Relaxed structures: HfSeS on PtTeSe

In the stack, the two sheets are strained by up to about 3% to share a cell.

The stack (Hf13Pt12S13Se25Te12), relaxed in r2SCAN+rVV10:
75
Lattice="13.289 0 0 6.6445 11.5086 0 0 0 23.0563" pbc="T T F"
Te 4.43 -0.001 7.001
Te 11.073 0 7.001
Te 1.108 1.918 7.002
Te 7.752 1.918 7.002
Te 4.43 3.836 7.002
Te 11.075 3.837 7.002
Te 7.752 5.754 7.002
Te 14.397 5.755 7.001
Te 4.429 7.673 7.002
Te 11.075 7.673 7
Te 7.752 9.59 7.002
Te 14.396 9.591 7
Pt 0 -0.001 8.417
Pt 6.644 0 8.419
Pt 3.323 1.918 8.418
Pt 9.966 1.919 8.418
Pt 6.644 3.837 8.42
Pt 13.29 3.837 8.418
Pt 3.323 5.755 8.419
Pt 9.966 5.754 8.419
Pt 6.645 7.671 8.419
Pt 13.289 7.673 8.419
Pt 9.967 9.59 8.418
Pt 16.611 9.591 8.418
Se 8.857 0.002 9.725
Se 5.538 1.916 9.728
Se 12.182 1.92 9.717
Se 2.218 3.834 9.723
Se 8.861 3.839 9.727
Se 5.536 5.754 9.729
Se 12.186 5.757 9.726
Se 8.859 7.672 9.728
Se 15.502 7.674 9.729
Se 12.182 9.589 9.729
Se 18.821 9.59 9.722
Se 8.86 11.504 9.721
S 2.355 0.762 13.068
S 12.064 1.644 13.073
S 8.488 2.528 13.062
S 4.91 3.417 13.06
S 14.618 4.304 13.066
S 11.041 5.184 13.062
S 7.465 6.071 13.059
S 17.177 6.957 13.059
S 13.598 7.842 13.057
S 10.024 8.731 13.059
S 6.447 9.614 13.067
S 16.157 10.494 13.063
S 12.577 11.384 13.058
Hf 0.31 0.17 14.448
Hf 10.022 1.055 14.449
Hf 6.444 1.94 14.449
Hf 2.865 2.826 14.449
Hf 12.577 3.711 14.449
Hf 8.999 4.596 14.449
Hf 5.421 5.482 14.449
Hf 15.132 6.367 14.448
Hf 11.555 7.252 14.448
Hf 7.977 8.138 14.449
Hf 17.688 9.023 14.449
Hf 14.11 9.908 14.448
Hf 10.532 10.794 14.449
Se 7.977 0.465 16.058
Se 4.399 1.35 16.058
Se 14.11 2.236 16.059
Se 10.532 3.121 16.058
Se 6.955 4.007 16.057
Se 3.377 4.892 16.058
Se 13.087 5.778 16.058
Se 9.51 6.663 16.058
Se 5.932 7.547 16.058
Se 15.643 8.431 16.058
Se 12.066 9.319 16.058
Se 8.489 10.203 16.058
Se 18.199 11.088 16.059
